Relaxed structures: Y4S3O4

One point defect at a time was put into Y4S3O4: Y vacancy (site 1 of 3); Y vacancy (site 2 of 3); Y vacancy (site 3 of 3). The perfect cell has 33 atoms. Its lattice was held, and the atoms relaxed.

A neutral Y vacancy (site 1 of 3) in Y4S3O4 (Amm2), 33-atom cell, spin-polarized, relaxed in r2SCAN:
{"group": "Amm2", "cell": {"a": 8.151, "b": 11.328, "c": 12.083}, "sites": [["O", "2a", 0, 0, 0.4057], ["O", "2b", 0.5, 0, 0.3776], ["O", "4c", 0.2625, 0, 0.9064], ["O", "4d", 0, 0.1811, 0.8905], ["O", "4e", 0.5, 0.1716, 0.8846], ["O", "8f", 0.2464, 0.1634, 0.4176], ["S", "2a", 0, 0, 0.6789], ["S", "4c", 0.3699, 0, 0.6467], ["S", "4d", 0, 0.1771, 0.1926], ["S", "8f", 0.3708, 0.1693, 0.1506], ["Y", "2b", 0.5, 0, 0.9822], ["Y", "4c", 0.2368, 0, 0.3158], ["Y", "4d", 0, 0.1661, 0.4985], ["Y", "4e", 0.5, 0.1653, 0.4813], ["Y", "8f", 0.2392, 0.1613, 0.819]]}

A neutral Y vacancy (site 1 of 3) in Y4S3O4 (Amm2), 33-atom cell, spin-polarized, relaxed in PBEsol (doubtful):
{"group": "Amm2", "cell": {"a": 8.044, "b": 11.252, "c": 11.977}, "sites": [["O", "2a", 0, 0, 0.4058], ["O", "2b", 0.5, 0, 0.3774], ["O", "4c", 0.2625, 0, 0.9052], ["O", "4d", 0, 0.1757, 0.9008], ["O", "4e", 0.5, 0.1718, 0.8847], ["O", "8f", 0.2459, 0.1632, 0.4163], ["S", "2a", 0, 0, 0.6822], ["S", "4c", 0.367, 0, 0.6476], ["S", "4d", 0, 0.1749, 0.1856], ["S", "8f", 0.3672, 0.1685, 0.1492], ["Y", "2b", 0.5, 0, 0.9817], ["Y", "4c", 0.2351, 0, 0.3135], ["Y", "4d", 0, 0.1678, 0.4993], ["Y", "4e", 0.5, 0.165, 0.4818], ["Y", "8f", 0.2347, 0.163, 0.82]]}

A neutral Y vacancy (site 2 of 3) in Y4S3O4 (Amm2), 33-atom cell, spin-polarized, relaxed in r2SCAN:
32
Lattice="-8.1514 0 0 0 -5.6641 -6.0415 0 -5.6641 6.0415" pbc="T T T"
O -1.817 -5.659 -5.144
O -6.116 -5.659 -4.972
Y -1.879 -7.454 -3.961
Y -1.879 -3.864 -3.961
Y -6.126 -7.473 -3.881
Y -6.126 -3.845 -3.881
S -8.096 -5.659 -2.274
S -5.1 -5.659 -1.786
S -2.95 -5.659 -1.82
S -5.37 -9.668 -1.631
S -5.37 -1.65 -1.631
Y -8.114 -7.553 -0.098
Y -8.114 -3.765 -0.098
Y -4.064 -7.509 0.295
Y -4.064 -3.809 0.295
O -1.94 -7.534 0.913
O -1.94 -3.784 0.913
O -8.058 -9.408 1.004
O -6.149 -7.505 0.994
O -8.136 -5.659 1.023
O -6.149 -3.813 0.994
O -8.058 -1.91 1.004
O -4.038 -5.659 1.524
O -4.009 -9.1 1.735
O -4.009 -2.218 1.735
Y -6.29 -5.659 2.174
Y -1.831 -5.659 2.15
S -0.243 -7.56 3.757
S -0.243 -3.759 3.757
S -3.488 -6.73 4.785
S -3.488 -4.589 4.785
Y -7.987 -5.659 5.969

A neutral Y vacancy (site 2 of 3) in Y4S3O4 (Amm2), 33-atom cell, spin-polarized, relaxed in PBEsol:
32
Lattice="-8.0442 0 0 0 -5.6261 -5.9886 0 -5.6261 5.9886" pbc="T T T"
O -1.799 -5.621 -5.119
O -6.025 -5.621 -4.907
Y -1.854 -7.399 -3.923
Y -1.854 -3.844 -3.923
Y -6.055 -7.434 -3.825
Y -6.055 -3.809 -3.825
S -8.023 -5.621 -2.263
S -5.074 -5.621 -1.759
S -2.904 -5.621 -1.805
S -5.328 -9.613 -1.615
S -5.328 -1.629 -1.615
Y -8.005 -7.501 -0.104
Y -8.005 -3.741 -0.104
Y -4.014 -7.464 0.276
Y -4.014 -3.779 0.276
O -1.912 -7.486 0.917
O -1.912 -3.757 0.917
O -7.953 -9.348 0.988
O -6.072 -7.459 0.991
O -8.031 -5.621 1.005
O -6.072 -3.784 0.991
O -7.953 -1.894 0.988
O -3.988 -5.621 1.5
O -3.96 -9.046 1.716
O -3.96 -2.196 1.716
Y -1.816 -5.621 2.142
Y -6.204 -5.621 2.166
S -0.197 -7.513 3.711
S -0.197 -3.729 3.711
S -3.416 -6.694 4.748
S -3.416 -4.548 4.748
Y -7.857 -5.621 5.906

A neutral Y vacancy (site 3 of 3) in Y4S3O4 (Amm2), 33-atom cell, spin-polarized, relaxed in r2SCAN:
32
Lattice="-8.1514 0 0 0 -5.6641 -6.0415 0 -5.6641 6.0415" pbc="T T T"
Y -0.01 -5.664 -6.04
Y -4.028 -5.664 -5.578
O -6.147 -5.664 -5.016
O -1.952 -5.664 -4.985
Y -6.252 -7.544 -3.827
Y -6.252 -3.784 -3.827
Y -1.846 -7.546 -3.733
Y -1.846 -3.782 -3.733
S -8.051 -5.664 -2.214
S -0.291 -9.349 -2.109
S -0.291 -1.979 -2.109
S -5.063 -5.664 -1.775
S -2.914 -5.664 -1.75
Y -8.079 -7.521 0.031
Y -8.079 -3.808 0.031
Y -4.032 -7.464 0.344
Y -4.032 -3.865 0.344
O -6.082 -7.895 0.739
O -6.082 -3.433 0.739
O -8.145 -5.664 1.044
O -1.941 -7.625 1.084
O -1.941 -3.703 1.084
O -8.149 -9.482 1.15
O -8.149 -1.846 1.15
O -3.825 -5.664 1.428
O -4.024 -9.451 1.595
O -4.024 -1.878 1.595
Y -1.737 -5.664 2.22
S -5.269 -6.751 3.867
S -5.269 -4.577 3.867
S -3.349 -7.327 4.255
S -3.349 -4.001 4.255

A neutral Y vacancy (site 3 of 3) in Y4S3O4 (Amm2), 33-atom cell, spin-polarized, relaxed in PBEsol:
32
Lattice="-8.0442 0 0 0 -5.6261 -5.9886 0 -5.6261 5.9886" pbc="T T T"
Y -3.99 -5.626 -5.566
O -6.081 -5.626 -4.953
O -1.934 -5.626 -4.927
Y -6.172 -7.504 -3.783
Y -6.172 -3.748 -3.783
Y -1.843 -7.496 -3.694
Y -1.843 -3.757 -3.694
S -7.969 -5.626 -2.192
S -5.036 -5.626 -1.759
S -2.868 -5.626 -1.732
Y -7.986 -7.469 0.025
Y -7.986 -3.783 0.025
Y -0.015 0 0
Y -3.984 -7.415 0.317
Y -3.984 -3.837 0.317
O -6.014 -7.823 0.749
O -6.014 -3.429 0.749
O -8.032 -5.626 1.037
O -0.009 -9.415 1.133
O -1.921 -7.569 1.079
O -1.921 -3.684 1.079
O -0.009 -1.837 1.133
O -3.798 -5.626 1.405
O -3.982 -9.387 1.567
O -3.982 -1.865 1.567
Y -1.733 -5.626 2.202
S -0.259 -7.594 3.883
S -5.176 -6.721 3.867
S -5.176 -4.531 3.867
S -0.259 -3.658 3.883
S -3.208 -7.279 4.215
S -3.208 -3.973 4.215
